Relaxed structures: F-43m ZnSe(110) on Pbam PbZrO3(001)

3 cells of ZnSe(110) on 1 of PbZrO3(001), with [001] along [100]; the film is strained by +4.2% and −1.4% in the plane and −1.4% along its normal. The learned potential PET-MAD placed the film on the substrate, for up to three pairs of terminations. DFT then relaxed up to 6 Å on each side of the interface, with the rest of the substrate held and the rest of the film rigid, and the same atoms of each slab alone.

The interface (72 O, 24 Pb, 30 Se, 30 Zn and 24 Zr atoms), relaxed in r2SCAN+rVV10:
180
Lattice="5.8805 0 0 0 11.8044 0 0 0 56" pbc="T T F"
Pb 1.123 1.361 6.604
Pb 4.069 4.543 6.612
Pb 1.805 7.257 6.619
Pb 4.75 10.448 6.618
O 4.814 0.945 6.742
O 1.878 4.953 6.743
O 3.997 6.843 6.745
O 1.06 10.867 6.744
O 0.334 2.697 8.424
O 3.272 3.201 8.422
O 2.614 8.608 8.424
O 5.556 9.095 8.418
Zr 4.384 1.483 8.709
Zr 1.443 4.419 8.709
Zr 4.435 7.383 8.708
Zr 1.496 10.324 8.709
O 5.875 5.896 8.777
O 2.944 11.802 8.78
O 2.935 5.903 9.247
O 5.878 11.8 9.248
Pb 1.174 1.439 10.784
O 4.551 1.85 10.772
O 1.608 4.05 10.772
Pb 4.113 4.468 10.784
Pb 1.763 7.347 10.786
O 4.275 7.749 10.771
O 1.337 9.956 10.772
Pb 4.701 10.369 10.786
O 0 0 12.435
O 2.94 5.902 12.435
O 2.94 0 12.643
O 0 5.902 12.643
Zr 4.36 1.469 12.823
Zr 1.42 4.433 12.823
Zr 4.46 7.371 12.823
Zr 1.52 10.335 12.823
O 0.182 2.816 13.088
O 3.122 3.086 13.088
O 2.759 8.718 13.088
O 5.699 8.989 13.088
O 4.705 1.11 14.874
Pb 1.231 1.52 14.874
Pb 4.172 4.382 14.874
O 1.764 4.792 14.874
O 4.116 7.013 14.874
Pb 1.709 7.422 14.874
Pb 4.649 10.284 14.874
O 1.176 10.694 14.874
O 0.182 2.816 16.66
O 3.122 3.086 16.66
O 2.759 8.718 16.66
O 5.699 8.989 16.66
Zr 4.36 1.469 16.925
Zr 1.42 4.433 16.925
Zr 4.46 7.371 16.925
Zr 1.52 10.335 16.925
O 2.94 0 17.106
O 0 5.902 17.106
O 0 0 17.313
O 2.94 5.902 17.313
Pb 1.189 1.45 18.971
O 4.562 1.858 18.971
O 1.622 4.045 18.971
Pb 4.129 4.452 18.971
Pb 1.752 7.352 18.971
O 4.259 7.76 18.971
O 1.319 9.947 18.971
Pb 4.692 10.354 18.971
O 0 0 20.628
O 2.94 5.902 20.628
O 2.94 0 20.835
O 0 5.902 20.835
Zr 4.36 1.469 21.016
Zr 1.42 4.433 21.016
Zr 4.46 7.371 21.016
Zr 1.52 10.335 21.016
O 0.182 2.816 21.281
O 3.122 3.086 21.281
O 2.759 8.718 21.281
O 5.699 8.989 21.281
O 4.705 1.11 23.067
Pb 1.231 1.52 23.067
Pb 4.172 4.382 23.067
O 1.764 4.792 23.067
O 4.116 7.013 23.067
Pb 1.709 7.422 23.067
Pb 4.649 10.284 23.067
O 1.176 10.694 23.067
O 0.156 2.86 24.75
O 5.718 8.943 24.768
O 3.084 3.08 24.945
O 2.781 8.697 24.979
Zr 4.391 1.478 25.088
Zr 1.412 4.441 25.119
O 0.005 5.91 25.075
Zr 4.469 7.36 25.119
Zr 1.486 10.333 25.106
O 2.949 11.799 25.337
O 0.014 0.014 25.448
O 2.953 5.894 25.574
O 4.712 1.927 27.098
O 1.181 9.883 27.106
Pb 1.328 1.405 27.166
O 1.105 4.328 27.224
Pb 4.243 4.581 27.213
Pb 1.627 7.341 27.222
Pb 4.535 10.391 27.187
O 4.8 7.391 27.296
O 2.974 11.793 28.519
O 5.871 11.771 28.686
O 2.999 8.874 28.829
O 2.933 2.948 28.886
O 2.946 5.881 28.872
Zr 4.357 1.523 28.974
Zr 1.546 10.328 29.033
Zr 1.458 4.375 29.195
Zr 4.426 7.436 29.256
O 0.057 2.693 29.681
O 0.019 5.907 29.756
O 5.868 8.979 29.767
Zn 0.727 2.02 31.469
Se 1.896 11.635 31.549
Se 2.383 7.728 31.642
Zn 0.706 5.974 31.68
Zn 0.593 9.388 31.684
Se 2.107 3.962 31.84
Se 5.018 1.82 33.405
Zn 3.505 11.666 33.427
Se 5.088 5.838 33.591
Se 5.01 9.704 33.556
Zn 3.693 3.843 33.654
Zn 3.562 7.735 33.709
Zn 0.604 1.821 35.438
Se 2.119 3.781 35.537
Zn 0.685 5.756 35.535
Zn 0.64 9.763 35.503
Se 2.132 11.696 35.477
Se 2.068 7.767 35.591
Se 5.063 1.844 37.474
Zn 3.593 3.812 37.474
Se 5.063 5.779 37.474
Zn 3.593 7.747 37.474
Se 5.063 9.714 37.474
Zn 3.593 11.681 37.474
Zn 0.653 1.844 39.442
Se 2.123 3.812 39.442
Zn 0.653 5.779 39.442
Se 2.123 7.747 39.442
Zn 0.653 9.714 39.442
Se 2.123 11.681 39.442
Se 5.063 1.844 41.41
Zn 3.593 3.812 41.41
Se 5.063 5.779 41.41
Zn 3.593 7.747 41.41
Se 5.063 9.714 41.41
Zn 3.593 11.681 41.41
Zn 0.653 1.844 43.378
Se 2.123 3.812 43.378
Zn 0.653 5.779 43.378
Se 2.123 7.747 43.378
Zn 0.653 9.714 43.378
Se 2.123 11.681 43.378
Zn 3.603 3.817 45.319
Zn 3.603 7.752 45.319
Zn 3.603 11.687 45.319
Se 5.079 1.849 45.357
Se 5.079 5.784 45.357
Se 5.079 9.719 45.357
Se 2.117 3.82 47.293
Se 2.117 7.755 47.293
Se 2.117 11.689 47.293
Zn 0.642 1.853 47.387
Zn 0.642 5.788 47.387
Zn 0.642 9.723 47.387
Zn 4.005 3.82 48.766
Zn 4.005 7.755 48.766
Zn 4.005 11.69 48.766
Se 5.165 1.852 49.404
Se 5.165 5.787 49.404
Se 5.165 9.722 49.404

The strained slab of F-43m ZnSe(110) alone (30 Se and 30 Zn atoms), relaxed in r2SCAN+rVV10:
60
Lattice="5.8805 0 0 0 11.8044 0 0 0 32" pbc="T T F"
Se 2.233 3.814 7.022
Se 2.233 7.749 7.022
Se 2.233 11.684 7.022
Zn 1.073 1.847 7.661
Zn 1.074 5.782 7.661
Zn 1.074 9.716 7.661
Zn 3.591 3.814 9.039
Zn 3.591 7.749 9.039
Zn 3.591 11.683 9.039
Se 5.064 1.845 9.134
Se 5.065 5.781 9.133
Se 5.065 9.715 9.133
Zn 0.671 1.843 11.107
Se 2.147 3.809 11.069
Zn 0.671 5.778 11.107
Se 2.147 7.745 11.069
Zn 0.671 9.713 11.107
Se 2.148 11.68 11.069
Se 5.069 1.838 13.048
Zn 3.599 3.805 13.048
Se 5.069 5.773 13.048
Zn 3.599 7.74 13.048
Se 5.069 9.707 13.048
Zn 3.599 11.675 13.048
Zn 0.659 1.838 15.016
Se 2.129 3.805 15.016
Zn 0.659 5.773 15.016
Se 2.129 7.74 15.016
Zn 0.659 9.707 15.016
Se 2.129 11.675 15.016
Se 5.069 1.838 16.984
Zn 3.599 3.805 16.984
Se 5.069 5.773 16.984
Zn 3.599 7.74 16.984
Se 5.069 9.707 16.984
Zn 3.599 11.675 16.984
Zn 0.659 1.838 18.952
Se 2.129 3.805 18.952
Zn 0.659 5.773 18.952
Se 2.129 7.74 18.952
Zn 0.659 9.707 18.952
Se 2.129 11.675 18.952
Se 5.084 1.843 20.932
Zn 3.608 3.811 20.893
Se 5.084 5.777 20.932
Zn 3.608 7.745 20.893
Se 5.084 9.712 20.932
Zn 3.608 11.68 20.893
Se 2.122 3.813 22.868
Se 2.122 7.748 22.868
Se 2.122 11.683 22.868
Zn 0.648 1.847 22.961
Zn 0.648 5.781 22.961
Zn 0.648 9.716 22.961
Zn 4.01 3.814 24.34
Zn 4.01 7.749 24.34
Zn 4.01 11.683 24.34
Se 5.171 1.846 24.978
Se 5.171 5.781 24.978
Se 5.171 9.716 24.978

The interface (72 O, 24 Pb, 30 Se, 30 Zn and 24 Zr atoms), relaxed in r2SCAN+rVV10:
180
Lattice="5.8805 0 0 0 11.8044 0 0 0 57.6" pbc="T T F"
Pb 0.816 1.592 7.292
Pb 3.758 4.315 7.291
Pb 1.85 7.668 7.634
O 4.185 7.847 7.596
O 1.24 9.854 7.595
Pb 4.792 10.034 7.629
O 4.606 2.264 7.759
O 1.671 3.641 7.758
O 0.28 0.316 9.185
O 3.228 5.578 9.191
O 0.258 6.092 9.427
O 3.192 11.617 9.423
Zr 4.489 7.271 9.562
Zr 1.544 10.436 9.56
Zr 4.364 1.495 9.696
Zr 1.427 4.406 9.695
O 2.529 8.52 9.701
O 5.467 9.186 9.7
O 2.973 2.888 10.202
O 0.034 3.013 10.2
O 4.12 7.146 11.625
O 1.182 10.557 11.624
O 4.71 1.018 11.705
Pb 1.242 1.542 11.683
Pb 4.179 4.365 11.683
O 1.774 4.884 11.706
Pb 1.685 7.46 11.693
Pb 4.629 10.252 11.695
O 0.182 2.816 13.467
O 3.122 3.086 13.467
O 2.759 8.718 13.467
O 5.699 8.989 13.467
Zr 4.36 1.469 13.732
Zr 1.42 4.433 13.732
Zr 4.46 7.371 13.732
Zr 1.52 10.335 13.732
O 2.94 0 13.912
O 0 5.902 13.912
O 0 0 14.119
O 2.94 5.902 14.119
Pb 1.189 1.45 15.777
O 4.562 1.858 15.777
O 1.622 4.045 15.777
Pb 4.129 4.452 15.777
Pb 1.752 7.352 15.777
O 4.259 7.76 15.777
O 1.319 9.947 15.777
Pb 4.692 10.354 15.777
O 0 0 17.435
O 2.94 5.902 17.435
O 2.94 0 17.642
O 0 5.902 17.642
Zr 4.36 1.469 17.823
Zr 1.42 4.433 17.823
Zr 4.46 7.371 17.823
Zr 1.52 10.335 17.823
O 0.182 2.816 18.088
O 3.122 3.086 18.088
O 2.759 8.718 18.088
O 5.699 8.989 18.088
O 4.705 1.11 19.874
Pb 1.231 1.52 19.874
Pb 4.172 4.382 19.874
O 1.764 4.792 19.874
O 4.116 7.013 19.874
Pb 1.709 7.422 19.874
Pb 4.649 10.284 19.874
O 1.176 10.694 19.874
O 0.182 2.816 21.66
O 3.122 3.086 21.66
O 2.759 8.718 21.66
O 5.699 8.989 21.66
Zr 4.36 1.469 21.925
Zr 1.42 4.433 21.925
Zr 4.46 7.371 21.925
Zr 1.52 10.335 21.925
O 2.94 0 22.105
O 0 5.902 22.105
O 0 0 22.312
O 2.94 5.902 22.312
Pb 1.189 1.45 23.97
O 4.562 1.858 23.97
O 1.622 4.045 23.97
Pb 4.129 4.452 23.97
Pb 1.752 7.352 23.97
O 4.259 7.76 23.97
O 1.319 9.947 23.97
Pb 4.692 10.354 23.97
O 0 0 25.628
O 2.94 5.902 25.628
O 2.943 11.75 25.695
Zr 4.335 1.458 25.999
Zr 1.413 4.412 25.997
O 0.024 6 25.984
Zr 4.388 7.408 26.021
Zr 1.519 10.343 26.006
O 2.65 8.639 26.075
O 3.012 3.027 26.231
O 0.048 2.909 26.337
O 5.664 9.026 26.381
Pb 1.456 7.478 27.929
O 4.222 1.04 28.01
O 1.794 4.893 28.005
Pb 4.317 4.312 28.057
O 3.939 7.309 28.138
Pb 1.438 1.502 28.174
Pb 4.518 10.237 28.248
O 1.789 10.313 28.199
O 0.041 2.923 29.438
O 2.914 2.897 29.593
O 0.083 0.04 29.772
O 5.808 5.829 29.789
O 5.835 8.831 29.814
Zr 1.431 4.478 29.88
Zr 4.431 1.456 29.958
Zr 4.432 7.293 30.1
Zr 1.453 10.322 30.169
O 2.962 5.639 30.623
O 2.936 0.101 30.666
O 2.938 8.853 30.663
Zn 3.643 4.958 32.396
Se 4.814 2.766 32.462
Zn 3.524 0.513 32.605
Zn 3.623 8.908 32.578
Se 5.306 10.658 32.562
Se 5.028 6.898 32.756
Zn 0.543 2.794 34.337
Se 2.056 4.753 34.327
Se 2.051 0.832 34.468
Se 2.134 8.77 34.502
Zn 0.735 6.781 34.57
Zn 0.606 10.665 34.627
Zn 3.561 0.891 36.417
Se 5.054 2.823 36.391
Zn 3.527 4.753 36.355
Zn 3.608 8.689 36.449
Se 5.041 6.714 36.452
Se 4.99 10.7 36.505
Se 2.105 0.842 38.389
Zn 0.634 2.809 38.389
Se 2.105 4.776 38.389
Zn 0.634 6.744 38.389
Se 2.105 8.711 38.389
Zn 0.634 10.678 38.389
Zn 3.575 0.842 40.357
Se 5.045 2.809 40.357
Zn 3.575 4.776 40.357
Se 5.045 6.744 40.357
Zn 3.575 8.711 40.357
Se 5.045 10.678 40.357
Se 2.105 0.842 42.325
Zn 0.634 2.809 42.325
Se 2.105 4.776 42.325
Zn 0.634 6.744 42.325
Se 2.105 8.711 42.325
Zn 0.634 10.678 42.325
Zn 3.575 0.842 44.293
Se 5.045 2.809 44.293
Zn 3.575 4.776 44.293
Se 5.045 6.744 44.293
Zn 3.575 8.711 44.293
Se 5.045 10.678 44.293
Zn 0.644 2.814 46.234
Zn 0.644 6.749 46.234
Zn 0.644 10.684 46.234
Se 2.12 0.846 46.272
Se 2.12 4.781 46.272
Se 2.12 8.716 46.272
Se 5.039 2.817 48.208
Se 5.039 6.752 48.208
Se 5.039 10.687 48.208
Zn 3.564 0.85 48.302
Zn 3.564 4.785 48.302
Zn 3.564 8.72 48.302
Zn 1.046 2.817 49.681
Zn 1.046 6.752 49.681
Zn 1.046 10.687 49.681
Se 2.207 0.85 50.319
Se 2.207 4.785 50.319
Se 2.207 8.719 50.319

The interface (72 O, 24 Pb, 30 Se, 30 Zn and 24 Zr atoms), relaxed in r2SCAN+rVV10:
180
Lattice="5.8805 0 0 0 11.8044 0 0 0 57.6" pbc="T T F"
O 0.055 2.835 7.17
O 2.994 3.064 7.172
O 2.888 8.742 7.168
O 5.832 8.959 7.158
O 2.938 0.002 7.445
Zr 4.312 1.585 7.472
Zr 1.372 4.317 7.474
O 5.872 5.895 7.45
Zr 4.505 7.492 7.472
Zr 1.564 10.216 7.475
O 2.937 5.903 7.755
O 0.001 11.802 7.755
Pb 1.255 1.322 9.27
Pb 4.201 4.589 9.267
Pb 1.68 7.224 9.279
Pb 4.617 10.495 9.286
O 4.401 1.775 9.412
O 1.453 4.12 9.413
O 4.426 7.681 9.413
O 1.484 10.019 9.414
O 0.002 0 11.009
O 2.937 5.905 11.006
O 5.878 5.901 11.348
O 2.945 11.802 11.345
Zr 4.368 1.481 11.488
Zr 1.427 4.426 11.487
Zr 4.452 7.381 11.487
Zr 1.513 10.328 11.488
O 0.182 2.816 11.745
O 3.122 3.086 11.745
O 2.759 8.718 11.745
O 5.699 8.989 11.745
O 4.705 1.11 13.531
Pb 1.231 1.52 13.531
Pb 4.172 4.382 13.531
O 1.764 4.792 13.531
O 4.116 7.013 13.531
Pb 1.709 7.422 13.531
Pb 4.649 10.284 13.531
O 1.176 10.694 13.531
O 0.182 2.816 15.317
O 3.122 3.086 15.317
O 2.759 8.718 15.317
O 5.699 8.989 15.317
Zr 4.36 1.469 15.582
Zr 1.42 4.433 15.582
Zr 4.46 7.371 15.582
Zr 1.52 10.335 15.582
O 2.94 0 15.763
O 0 5.902 15.763
O 0 0 15.97
O 2.94 5.902 15.97
Pb 1.189 1.45 17.627
O 4.562 1.858 17.627
O 1.622 4.045 17.627
Pb 4.129 4.452 17.627
Pb 1.752 7.352 17.627
O 4.259 7.76 17.627
O 1.319 9.947 17.627
Pb 4.692 10.354 17.627
O 0 0 19.285
O 2.94 5.902 19.285
O 2.94 0 19.492
O 0 5.902 19.492
Zr 4.36 1.469 19.673
Zr 1.42 4.433 19.673
Zr 4.46 7.371 19.673
Zr 1.52 10.335 19.673
O 0.182 2.816 19.938
O 3.122 3.086 19.938
O 2.759 8.718 19.938
O 5.699 8.989 19.938
O 4.705 1.11 21.724
Pb 1.231 1.52 21.724
Pb 4.172 4.382 21.724
O 1.764 4.792 21.724
O 4.116 7.013 21.724
Pb 1.709 7.422 21.724
Pb 4.649 10.284 21.724
O 1.176 10.694 21.724
O 0.182 2.816 23.51
O 3.122 3.086 23.51
O 2.759 8.718 23.51
O 5.699 8.989 23.51
Zr 4.36 1.469 23.775
Zr 1.42 4.433 23.775
Zr 4.46 7.371 23.775
Zr 1.52 10.335 23.775
O 2.94 0 23.956
O 0 5.902 23.956
O 0 0 24.163
O 2.94 5.902 24.163
Pb 1.154 1.454 25.784
O 4.57 1.854 25.781
O 1.643 4.178 25.834
Pb 4.098 4.473 25.766
O 1.331 9.848 25.816
Pb 4.688 10.362 25.848
Pb 1.734 7.415 25.855
O 4.282 7.662 25.902
O 0.085 0.021 27.304
O 3.224 5.679 27.672
O 3.091 11.571 27.701
Zr 4.321 1.449 27.823
Zr 1.377 4.376 27.897
Zr 1.496 10.304 27.903
O 0.201 6.142 27.972
Zr 4.411 7.411 27.968
O 0.036 2.897 28.061
O 2.946 2.908 28.078
O 2.549 8.486 28.135
O 5.511 9.139 28.16
O 4.781 1.001 29.75
Pb 4.062 4.471 29.67
O 1.855 4.821 29.845
O 1.048 10.922 29.79
Pb 1.597 7.093 29.938
Pb 4.678 10.504 29.925
Pb 1.084 1.387 30.035
O 4 6.97 30.148
Zn 4.483 6.998 32.058
Se 5.799 4.972 32.522
Se 5.816 8.98 32.549
Se 5.717 1.063 32.793
Zn 4.575 3.106 33.248
Zn 4.58 10.836 33.309
Se 2.877 6.966 34.331
Zn 1.26 5.162 34.53
Zn 1.292 8.777 34.562
Zn 1.335 1.078 34.696
Se 2.688 3.099 34.674
Se 2.685 10.851 34.702
Se 5.708 5.038 36.546
Zn 4.158 6.963 36.458
Se 5.705 8.897 36.547
Se 5.674 1.071 36.608
Zn 4.243 3.075 36.598
Zn 4.255 10.869 36.613
Zn 1.285 1.067 38.526
Se 2.755 3.034 38.526
Zn 1.285 5.001 38.526
Se 2.755 6.969 38.526
Zn 1.285 8.936 38.526
Se 2.755 10.903 38.526
Se 5.695 1.067 40.494
Zn 4.225 3.034 40.494
Se 5.695 5.001 40.494
Zn 4.225 6.969 40.494
Se 5.695 8.936 40.494
Zn 4.225 10.903 40.494
Zn 1.285 1.067 42.462
Se 2.755 3.034 42.462
Zn 1.285 5.001 42.462
Se 2.755 6.969 42.462
Zn 1.285 8.936 42.462
Se 2.755 10.903 42.462
Se 5.695 1.067 44.43
Zn 4.225 3.034 44.43
Se 5.695 5.001 44.43
Zn 4.225 6.969 44.43
Se 5.695 8.936 44.43
Zn 4.225 10.903 44.43
Zn 1.295 1.072 46.371
Se 2.771 3.039 46.41
Zn 1.295 5.007 46.371
Se 2.771 6.973 46.41
Zn 1.295 8.941 46.371
Se 2.771 10.908 46.41
Se 5.689 1.075 48.346
Se 5.689 5.009 48.346
Se 5.689 8.944 48.346
Zn 4.215 3.043 48.439
Zn 4.215 6.978 48.439
Zn 4.215 10.912 48.439
Zn 1.696 1.075 49.818
Zn 1.696 5.01 49.818
Zn 1.696 8.945 49.818
Se 2.857 3.042 50.456
Se 2.857 6.977 50.456
Se 2.857 10.912 50.456
